Relaxed structures: P42/mnm IrO2(110) on Pmn21 Cu2CdSiS4(110)

3 cells of IrO2(110) on 1 of Cu2CdSiS4(110), with [1-10] along [001]; the film is strained by +4.8% and −1.6% in the plane and −1.2% along its normal. The learned potential PET-MAD placed the film on the substrate, for up to three pairs of terminations. DFT then relaxed up to 6 Å on each side of the interface, with the rest of the substrate held and the rest of the film rigid, and the same atoms of each slab alone.

The interface (10 Cd, 20 Cu, 24 Ir, 48 O, 40 S and 10 Si atoms), relaxed in r2SCAN+rVV10:
152
Lattice="6.2235 0 0 0 9.9296 0 0 0 50.4" pbc="T T F"
S 3.618 6.314 7.049
S 0.896 8.89 7.542
Cd 5.972 6.706 7.681
Cu 3 8.234 8.008
S 3.854 3.045 8.159
Si 3.15 4.959 8.641
Cu 5.929 3.002 8.849
S 0.994 4.838 8.759
S 4.173 9.624 9.274
Si 0.084 9.465 9.421
S 0.939 1.444 9.812
Cu 3.241 1.719 9.882
S 3.93 5.658 10.546
Cu 6.219 5.879 10.557
Cd 3.143 8.039 11.021
S 0.591 8.066 10.985
Cd 0.011 2.332 12.011
S 3.712 2.282 12.037
Cu 3.109 4.461 12.339
S 0.84 4.693 12.392
Cu 6.221 8.81 13.066
S 3.952 8.902 13.286
Si 3.154 0.931 13.601
S 1.022 0.811 13.742
S 4.133 5.447 14.131
Si 0.042 5.327 14.272
S 0.84 7.286 14.587
Cu 3.109 7.378 14.808
S 3.952 1.565 15.481
Cu 6.221 1.798 15.534
Cd 3.13 3.945 15.905
S 0.595 3.991 15.851
Cd 0.018 8.098 16.864
S 3.707 8.053 16.918
Cu 3.109 0.317 17.235
S 0.84 0.549 17.289
Cu 6.221 4.666 17.962
S 3.952 4.758 18.183
Si 3.154 6.716 18.497
S 1.022 6.597 18.639
S 4.133 1.303 19.028
Si 0.042 1.183 19.169
S 0.84 3.142 19.484
Cu 3.109 3.233 19.704
S 3.952 7.35 20.377
Cu 6.221 7.583 20.431
S 0.595 9.776 20.748
Cd 3.13 9.73 20.802
S 3.707 3.908 21.815
Cd 0.018 3.954 21.761
Cu 3.109 6.102 22.132
S 0.84 6.334 22.186
Cu 6.221 0.522 22.859
S 3.952 0.613 23.079
Si 3.154 2.572 23.394
S 1.022 2.452 23.535
S 4.133 7.088 23.924
Si 0.042 6.968 24.066
S 0.84 8.927 24.38
Cu 3.109 9.019 24.601
S 3.952 3.206 25.274
Cu 6.221 3.439 25.328
Cd 3.103 5.567 25.677
S 0.579 5.656 25.692
S 3.806 9.782 26.553
Cd 0.137 0.014 26.657
Cu 3.117 1.992 27.073
S 0.869 2.461 27.276
S 4 6.277 27.948
Si 3.417 8.303 28.077
Cu 0.056 6.228 28.158
S 1.266 8.165 28.202
S 4.118 3.261 28.745
Si 6.188 3.114 29.168
Cu 0.323 9.541 29.559
Cd 3.01 1.194 29.721
S 4.403 9.051 29.737
Cu 2.954 4.974 29.783
S 0.677 4.947 30.047
S 0.575 1.552 30.507
O 3.5 5.016 31.638
O 3.515 1.661 31.727
O 3.219 8.293 31.755
Ir 0.342 4.987 32.732
O 5.387 6.668 32.708
O 5.386 0 32.803
Ir 0.342 1.684 32.8
O 1.526 3.342 32.818
Ir 3.463 3.348 32.829
O 5.394 3.345 32.754
O 1.498 6.642 32.792
Ir 3.44 6.66 32.821
O 1.505 0.023 32.884
Ir 3.443 0.006 32.883
Ir 0.337 8.292 32.868
O 3.471 1.699 34.018
O 3.468 4.995 33.986
O 3.459 8.286 34.03
O 0.304 4.998 34.722
O 0.3 1.694 34.777
O 0.294 8.309 34.783
Ir 0.327 0.046 35.945
O 2.275 0.036 35.942
Ir 3.44 1.693 35.948
Ir 0.325 3.344 35.926
O 2.271 3.345 35.931
O 4.606 3.345 35.95
Ir 3.441 4.996 35.933
Ir 0.328 6.643 35.933
O 2.274 6.649 35.928
O 4.606 6.647 35.943
O 4.605 0.036 35.957
Ir 3.442 8.303 35.953
O 0.332 1.689 37.112
O 0.332 4.999 37.112
O 0.332 8.309 37.112
O 3.442 1.69 37.893
O 3.442 5 37.893
O 3.442 8.31 37.893
O 1.498 0.036 39.08
Ir 3.441 0.035 39.074
O 5.384 0.036 39.083
Ir 0.329 1.692 39.075
O 1.498 3.346 39.08
Ir 3.441 3.345 39.074
O 5.384 3.345 39.083
Ir 0.329 5.002 39.075
O 1.498 6.656 39.08
Ir 3.441 6.655 39.074
O 5.384 6.655 39.083
Ir 0.329 8.312 39.075
O 3.434 1.69 40.235
O 3.434 5 40.235
O 3.434 8.31 40.235
O 0.33 1.693 41.011
O 0.33 5.003 41.011
O 0.33 8.313 41.011
Ir 3.44 1.693 42.149
Ir 3.44 5.003 42.149
Ir 3.44 8.312 42.149
Ir 0.328 0.038 42.231
Ir 0.328 3.348 42.231
Ir 0.328 6.658 42.231
O 2.28 0.037 42.268
O 4.6 0.038 42.258
O 2.28 3.346 42.268
O 4.6 3.347 42.258
O 2.28 6.656 42.268
O 4.6 6.657 42.258
O 0.316 1.693 43.341
O 0.316 5.003 43.341
O 0.316 8.312 43.341

The strained slab of P42/mnm IrO2(110) alone (24 Ir and 48 O atoms), relaxed in r2SCAN+rVV10:
72
Lattice="6.2235 0 0 0 9.9296 0 0 0 25.6" pbc="T T F"
O 3.443 1.681 6.956
O 3.443 4.991 6.957
O 3.443 8.301 6.956
O 1.5 0.027 8.088
Ir 3.445 0.026 8.087
O 5.39 0.027 8.089
O 1.5 3.337 8.088
Ir 3.445 3.336 8.087
O 5.39 3.337 8.089
O 1.5 6.647 8.088
Ir 3.445 6.646 8.087
O 5.39 6.647 8.089
Ir 0.334 1.682 8.174
Ir 0.334 4.992 8.174
Ir 0.334 8.302 8.174
O 3.445 1.681 9.28
O 3.445 4.991 9.28
O 3.445 8.301 9.28
O 0.332 1.681 10.079
O 0.331 4.991 10.079
O 0.331 8.3 10.079
Ir 0.334 0.026 11.242
O 2.28 0.027 11.227
O 4.611 0.027 11.229
Ir 3.446 1.682 11.223
Ir 0.334 3.336 11.242
O 2.28 3.336 11.227
O 4.611 3.337 11.229
Ir 3.445 4.991 11.223
Ir 0.334 6.645 11.242
O 2.28 6.646 11.227
O 4.611 6.646 11.229
Ir 3.445 8.301 11.223
O 0.335 1.68 12.409
O 0.335 4.99 12.409
O 0.335 8.3 12.409
O 3.445 1.681 13.19
O 3.445 4.991 13.19
O 3.445 8.301 13.19
O 1.501 0.028 14.377
Ir 3.444 0.026 14.371
O 5.386 0.027 14.38
Ir 0.332 1.683 14.372
O 1.501 3.337 14.377
Ir 3.444 3.336 14.371
O 5.386 3.337 14.38
Ir 0.332 4.993 14.372
O 1.501 6.647 14.377
Ir 3.444 6.646 14.371
O 5.386 6.646 14.38
Ir 0.332 8.303 14.372
O 3.436 1.681 15.532
O 3.436 4.991 15.532
O 3.436 8.301 15.532
O 0.333 1.684 16.308
O 0.333 4.994 16.308
O 0.333 8.304 16.308
Ir 3.442 1.684 17.446
Ir 3.442 4.994 17.446
Ir 3.442 8.304 17.446
Ir 0.331 0.029 17.528
Ir 0.331 3.339 17.528
Ir 0.331 6.649 17.528
O 2.283 0.028 17.565
O 4.602 0.029 17.555
O 2.283 3.337 17.565
O 4.602 3.338 17.555
O 2.283 6.647 17.565
O 4.602 6.648 17.555
O 0.319 1.684 18.638
O 0.319 4.994 18.638
O 0.319 8.304 18.638
